Relaxed point defects in NaSiS4Ba4 (I-4)

Each is one defect in a periodic cell, named by the atoms that it adds and removes. Nearby atoms may have rearranged, and its site needn't be the most stable one. Unless it was free, the lattice is the bulk crystal's, which may come from another functional.

One S vacancy (Ba32Na8S31Si8, net moment 0.9 μB), relaxed in r2SCAN:
79
Lattice="0 0 12.6682 14.155 0 12.6682 0 14.155 12.6682" pbc="T T T"
S 2.193 0.786 4.864
Ba 6.332 2.186 7.887
Ba 0.694 4.948 7.937
Ba 2.013 0.682 8.014
S 3.491 3.46 8.091
Ba 9.23 0.756 11.102
S 6.348 2.09 11.074
S 0.675 4.942 11.099
Ba 2.124 7.761 11.056
Ba 3.444 3.504 11.244
S 4.909 6.294 11.206
Si 1.23 0.386 11.86
Si 13.795 1.166 13.535
Si 0.426 13.005 13.578
Ba 10.664 3.442 14.097
S 7.852 4.89 14.139
S 6.282 9.283 14.131
Ba 3.469 10.637 14.08
S 9.175 0.661 14.235
Ba 0.762 4.935 14.226
Ba 6.416 2.194 14.267
Ba 5.057 6.414 14.34
S 2.141 7.815 14.281
S 3.611 3.603 14.426
Na 2.414 1.031 14.689
Na 6.184 9.63 17.044
Na 7.978 4.526 17.063
S 3.48 10.703 17.219
Ba 13.481 2.035 17.35
S 10.688 3.48 17.254
Ba 0.671 12.131 17.331
Ba 9.212 0.694 17.405
S 6.39 2.106 17.403
S 0.722 4.958 17.387
Ba 11.997 6.319 17.454
Ba 2.155 7.842 17.454
Ba 4.948 13.469 17.497
Ba 3.64 3.602 17.593
Si 5.906 6.712 18.134
Si 8.235 7.447 18.136
Si 7.438 5.913 19.849
Si 6.702 8.241 19.851
Ba 10.59 3.626 20.435
Ba 3.567 10.507 20.423
S 13.378 2.162 20.485
S 0.789 11.985 20.472
Ba 7.851 11.982 20.545
S 9.195 0.707 20.614
S 12.024 6.399 20.582
S 2.137 7.749 20.578
Ba 13.462 9.202 20.598
S 4.958 13.437 20.623
S 10.668 10.683 20.743
Na 9.629 7.955 20.944
Na 4.527 6.184 20.956
Na 13.27 2.548 23.395
Na 0.894 11.601 23.385
S 10.542 3.582 23.596
Ba 6.403 9.091 23.65
S 3.612 10.575 23.597
Ba 7.753 5.05 23.655
Ba 12.027 6.376 23.736
S 7.771 12.033 23.728
Ba 4.928 13.379 23.705
S 13.483 9.21 23.76
S 9.244 7.85 23.867
Ba 10.709 10.627 23.886
Si 13.072 13.761 24.492
Ba 13.389 9.227 26.888
Ba 7.857 11.984 26.929
S 12.023 6.359 26.954
Ba 9.104 7.736 27.005
S 10.556 10.542 27.072
Na 11.622 13.27 27.288
S 13.44 9.21 30.048
S 7.73 12.034 30.063
Ba 10.529 10.578 30.243
S 11.982 13.375 30.19
Ba 12.127 13.473 33.325
